Relaxed surfaces of Gd2MoO6 (I41/acd)

Miller indices refer to the conventional cell with roughly a = 5.5 Å, c = 31.2 Å. A slab's termination, or an adsorbate's site, needn't be the most stable one. Unless it was free, the lattice is the bulk crystal's, which may come from another functional.

A (110) slab with CH3 added as an adsorbate (CGd16H3Mo8O48, net moment 1 μB), relaxed in r2SCAN+U with the first 18 atoms held:
76
Lattice="7.8441 0 0 -3.922 15.6303 0 0 0 23.9951" pbc="T T F"
O -0.977 11.245 6.319
O 2.94 12.198 6.319
O 0.965 0.213 7.824
O 4.908 0.507 7.817
O 0.972 7.305 7.818
O 4.916 7.607 7.827
Mo 2.932 11.547 7.882
Mo -0.976 11.897 7.881
Gd 2.871 1.182 7.996
Gd 6.927 1.192 8.021
Gd -1.047 6.624 8.022
Gd 3.011 6.634 7.995
O 1.555 10.402 8.056
O 4.339 10.471 8.076
O -2.371 12.993 8.077
O 0.413 13.023 8.056
O 0.992 3.036 8.208
O 4.89 4.781 8.209
O 2.917 12.844 9.226
O -0.954 10.657 9.311
Gd 0.971 14.498 9.647
O 3.486 2.717 9.722
O 6.26 2.756 9.67
Mo 4.871 3.851 9.737
O -0.365 5.071 9.72
O 2.412 5.051 9.722
Gd 0.979 8.958 9.675
Gd 4.937 9.021 9.711
Gd -2.979 14.423 9.68
O 6.862 0.034 9.833
O 2.898 0.058 9.759
Mo 1.006 3.929 9.765
O -0.982 7.797 9.807
O 2.984 7.764 9.775
O 2.972 10.371 10.512
O -1.026 13.159 10.55
O 0.939 2.646 10.977
O 4.942 5.057 11.028
Mo -0.931 11.623 11.462
O 1.463 12.883 11.533
O 0.532 10.451 11.633
Mo 2.861 11.756 11.597
O 4.278 12.836 11.614
O 1.046 7.78 11.702
O -2.344 10.424 11.688
O 0.904 15.542 11.749
O 4.919 7.717 11.768
O -2.922 15.543 11.798
Gd 2.916 1.109 11.88
Gd 2.946 6.606 11.854
Gd -0.898 6.696 11.861
Gd 6.825 0.914 11.993
O 1.026 5.051 12.246
O 4.865 2.65 12.268
O 2.865 11.055 13.245
O -0.965 12.437 13.215
O 6.425 5.063 13.449
Gd 1.073 9.123 13.381
Gd 4.908 9.072 13.39
Gd 0.801 14.142 13.39
Gd -2.812 14.152 13.409
O -0.626 2.641 13.486
O 2.188 2.663 13.485
O 3.724 4.952 13.516
Mo 0.815 3.765 13.566
Mo 5.093 3.902 13.55
O 2.961 8.076 13.64
O 2.91 14.869 13.64
O -0.921 8.258 13.657
O -0.99 15.307 13.733
O 0.897 4.487 15.099
O 4.981 3.157 15.231
H 3.111 3.739 15.932
H 3.489 2.005 16.053
C 3.897 3.012 16.146
H 4.294 3.167 17.149

A (110) slab with CH3 added as an adsorbate (CGd16H3Mo8O48, net moment 1 μB), relaxed in r2SCAN+U with the first 18 atoms held:
76
Lattice="7.8441 0 0 -3.922 15.6303 0 0 0 23.9951" pbc="T T F"
O -0.977 11.245 6.319
O 2.94 12.198 6.319
O 0.965 0.213 7.824
O 4.908 0.507 7.817
O 0.972 7.305 7.818
O 4.916 7.607 7.827
Mo 2.932 11.547 7.882
Mo -0.976 11.897 7.881
Gd 2.871 1.182 7.996
Gd 6.927 1.192 8.021
Gd -1.047 6.624 8.022
Gd 3.011 6.634 7.995
O 1.555 10.402 8.056
O 4.339 10.471 8.076
O -2.371 12.993 8.077
O 0.413 13.023 8.056
O 0.992 3.036 8.208
O 4.89 4.781 8.209
O -0.971 10.621 9.266
O 2.931 12.827 9.276
O 6.293 2.744 9.63
O 3.478 2.756 9.59
O -0.413 5.056 9.602
Gd 0.966 8.929 9.636
Gd 1.001 14.513 9.637
Mo 0.994 3.975 9.742
O 2.396 5.09 9.685
O 2.962 7.792 9.746
Gd 4.927 9.002 9.675
Gd -2.983 14.446 9.678
O 2.914 0.016 9.759
O 6.869 0.042 9.819
Mo 4.894 3.836 9.75
O -0.994 7.794 9.817
O 2.972 10.417 10.53
O -0.998 13.033 10.563
O 0.991 2.673 10.952
O 4.971 5.123 11.001
O 0.477 10.526 11.612
Mo -0.946 11.622 11.621
Mo 2.924 11.805 11.612
O 1.519 12.917 11.643
O 0.965 0.003 11.748
O 4.85 7.831 11.741
O 1.039 7.861 11.713
O -2.369 10.536 11.702
O 4.327 12.913 11.724
O 0.959 15.599 11.715
Gd 2.942 1.186 11.828
Gd 6.811 1.181 11.894
O 4.8 2.687 11.891
Gd 2.907 6.571 11.853
Gd -0.952 6.739 11.891
O 0.827 5.147 11.997
O -0.766 3.184 13.136
O 3.12 4.61 13.066
Mo 4.925 4.041 13.236
O 2.898 11.017 13.23
O -0.898 12.368 13.247
Mo 0.938 3.859 13.388
Gd 4.829 9.042 13.432
Gd 1.097 9.123 13.406
Gd 0.916 14.337 13.408
Gd -2.903 14.417 13.433
O 1.828 2.327 13.528
O 5.751 5.578 13.551
O -0.938 8.396 13.642
O 2.927 8.014 13.716
O 2.912 15.212 13.694
O -0.956 15.322 13.673
O 4.835 3.069 14.853
O 0.873 4.644 14.887
H 3.167 3.995 15.709
H 3.273 2.235 15.899
C 3.853 3.161 15.871
H 4.368 3.3 16.826

A (110) slab with CH3 added as an adsorbate (CGd16H3Mo8O48, net moment 1 μB), relaxed in r2SCAN+U with the first 18 atoms held:
76
Lattice="7.8441 0 0 -3.922 15.6303 0 0 0 23.9951" pbc="T T F"
O -0.977 11.245 6.319
O 2.94 12.198 6.319
O 0.965 0.213 7.824
O 4.908 0.507 7.817
O 0.972 7.305 7.818
O 4.916 7.607 7.827
Mo 2.932 11.547 7.882
Mo -0.976 11.897 7.881
Gd 2.871 1.182 7.996
Gd 6.927 1.192 8.021
Gd -1.047 6.624 8.022
Gd 3.011 6.634 7.995
O 1.555 10.402 8.056
O 4.339 10.471 8.076
O -2.371 12.993 8.077
O 0.413 13.023 8.056
O 0.992 3.036 8.208
O 4.89 4.781 8.209
O -0.953 10.604 9.231
O 2.91 12.785 9.311
Gd 0.994 8.947 9.642
O 3.485 2.743 9.726
O 6.248 2.747 9.725
Mo 0.99 3.96 9.744
O -0.398 5.067 9.68
O 2.389 5.075 9.714
Gd 4.936 9.021 9.68
Gd -2.986 14.417 9.711
Gd 0.981 14.493 9.679
O 2.898 0.036 9.768
O 6.864 0.025 9.812
Mo 4.872 3.878 9.756
O 2.985 7.739 9.767
O -0.977 7.788 9.826
O 3.003 10.276 10.538
O -1.018 13.066 10.515
O 0.929 2.72 11.002
O 4.913 5.126 11.009
O 0.532 10.563 11.532
Mo 2.873 11.803 11.462
O -2.29 10.579 11.613
Mo -0.885 11.674 11.588
O 1.42 12.995 11.629
O 4.852 0.047 11.722
O 1.071 7.906 11.73
O 4.295 12.986 11.689
O 0.964 0.048 11.775
O 4.887 7.86 11.784
Gd 6.817 1.113 11.904
Gd 2.91 1.179 11.861
Gd 2.94 6.679 11.878
Gd -0.907 6.884 11.952
O 4.837 2.761 12.267
O 0.993 5.168 12.275
O 2.922 10.981 13.208
O -0.905 12.372 13.238
Gd 4.79 9.249 13.389
Gd 1.172 9.277 13.394
Gd -2.938 14.322 13.4
Gd 0.899 14.304 13.379
O 2.151 2.693 13.496
O -0.67 2.831 13.453
O 3.639 4.999 13.515
O 6.319 5.251 13.481
Mo 0.828 3.861 13.572
Mo 5.059 4.015 13.556
O -0.936 8.549 13.614
O 2.959 8.095 13.709
O 2.898 15.166 13.68
O -0.998 15.321 13.66
O 0.899 4.574 15.11
O 4.964 3.279 15.242
H 3.406 2.075 15.852
H 3.121 3.817 16.036
C 3.87 3.026 16.119
H 4.269 2.986 17.134

A (110) slab with CH3 added as an adsorbate (CGd16H3Mo8O48, net moment 1 μB), relaxed in r2SCAN+U with the first 18 atoms held:
76
Lattice="7.8441 0 0 -3.922 15.6303 0 0 0 23.9951" pbc="T T F"
O -0.977 11.245 6.319
O 2.94 12.198 6.319
O 0.965 0.213 7.824
O 4.908 0.507 7.817
O 0.972 7.305 7.818
O 4.916 7.607 7.827
Mo 2.932 11.547 7.882
Mo -0.976 11.897 7.881
Gd 2.871 1.182 7.996
Gd 6.927 1.192 8.021
Gd -1.047 6.624 8.022
Gd 3.011 6.634 7.995
O 1.555 10.402 8.056
O 4.339 10.471 8.076
O -2.371 12.993 8.077
O 0.413 13.023 8.056
O 0.992 3.036 8.208
O 4.89 4.781 8.209
O 2.916 12.843 9.227
O -0.953 10.658 9.313
Gd 0.971 14.498 9.647
O 3.495 2.718 9.72
O 6.267 2.754 9.674
Mo 4.878 3.851 9.737
O -0.374 5.072 9.72
O 2.404 5.051 9.721
Gd 0.98 8.957 9.675
Gd 4.937 9.022 9.71
Gd -2.979 14.422 9.68
O 6.862 0.033 9.833
O 2.898 0.058 9.76
Mo 0.999 3.93 9.765
O -0.982 7.797 9.807
O 2.984 7.764 9.775
O 2.972 10.37 10.511
O -1.031 13.158 10.549
O 0.944 2.646 10.976
O 4.939 5.056 11.031
Mo -0.927 11.624 11.46
O 1.456 12.882 11.531
O 0.533 10.448 11.634
Mo 2.856 11.756 11.595
O 4.27 12.839 11.615
O 1.045 7.778 11.702
O -2.344 10.429 11.687
O 0.906 15.544 11.749
O 4.918 7.719 11.767
O -2.921 15.542 11.798
Gd 2.917 1.108 11.88
Gd 2.945 6.608 11.853
Gd -0.9 6.696 11.862
Gd 6.827 0.917 11.991
O 1.018 5.049 12.244
O 4.867 2.652 12.274
O 2.861 11.056 13.244
O -0.961 12.439 13.212
Gd 1.072 9.123 13.381
Gd 4.908 9.075 13.388
Gd 0.803 14.144 13.389
Gd -2.813 14.152 13.407
O -0.611 2.643 13.485
O 2.205 2.658 13.482
O 3.707 4.958 13.516
O 6.41 5.066 13.454
Mo 0.829 3.76 13.565
Mo 5.078 3.91 13.552
O 2.962 8.078 13.639
O 2.912 14.873 13.639
O -0.922 8.257 13.656
O -0.989 15.307 13.735
O 0.906 4.487 15.097
O 4.973 3.171 15.235
H 3.398 2.023 15.898
H 3.132 3.776 15.984
C 3.868 2.982 16.116
H 4.259 2.991 17.134

A (110) slab with CH3 added as an adsorbate (CGd16H3Mo8O48, net moment 1 μB), relaxed in r2SCAN+U with the first 18 atoms held:
76
Lattice="7.8441 0 0 -3.922 15.6303 0 0 0 23.9951" pbc="T T F"
O -0.977 11.245 6.319
O 2.94 12.198 6.319
O 0.965 0.213 7.824
O 4.908 0.507 7.817
O 0.972 7.305 7.818
O 4.916 7.607 7.827
Mo 2.932 11.547 7.882
Mo -0.976 11.897 7.881
Gd 2.871 1.182 7.996
Gd 6.927 1.192 8.021
Gd -1.047 6.624 8.022
Gd 3.011 6.634 7.995
O 1.555 10.402 8.056
O 4.339 10.471 8.076
O -2.371 12.993 8.077
O 0.413 13.023 8.056
O 0.992 3.036 8.208
O 4.89 4.781 8.209
O -0.957 10.604 9.233
O 2.915 12.788 9.309
Gd 0.991 8.95 9.642
O 3.481 2.747 9.723
O 6.246 2.746 9.723
Mo 0.991 3.959 9.744
O -0.396 5.066 9.681
O 2.388 5.079 9.717
Gd 4.931 9.02 9.681
Gd -2.982 14.42 9.71
Gd 0.983 14.492 9.679
O 2.899 0.037 9.769
O 6.866 0.025 9.812
Mo 4.871 3.878 9.756
O 2.983 7.741 9.767
O -0.98 7.789 9.826
O 2.986 10.279 10.533
O -1.005 13.065 10.517
O 0.926 2.724 11.004
O 4.913 5.127 11.008
O 0.509 10.565 11.539
Mo 2.891 11.806 11.461
O -2.315 10.572 11.61
Mo -0.908 11.668 11.589
O 1.449 13 11.632
O 4.853 0.048 11.722
O 1.07 7.91 11.729
O 4.319 12.986 11.689
O 0.965 0.054 11.776
O 4.882 7.857 11.787
Gd 6.817 1.112 11.901
Gd 2.911 1.181 11.864
Gd 2.937 6.676 11.875
Gd -0.909 6.886 11.953
O 4.838 2.764 12.256
O 0.995 5.171 12.283
O 2.928 10.977 13.204
O -0.911 12.367 13.239
Gd 4.785 9.244 13.394
Gd 1.169 9.278 13.394
Gd -2.935 14.326 13.4
Gd 0.902 14.304 13.376
O 2.15 2.7 13.496
O -0.673 2.825 13.454
Mo 5.067 4.014 13.549
O 3.652 5.004 13.518
O 6.332 5.246 13.479
Mo 0.823 3.861 13.576
O -0.937 8.547 13.614
O 2.953 8.093 13.711
O 2.899 15.165 13.68
O -0.995 15.325 13.66
O 0.892 4.569 15.118
O 4.96 3.272 15.231
H 3.395 2.144 15.946
H 3.128 3.899 15.981
C 3.866 3.11 16.129
H 4.267 3.15 17.142
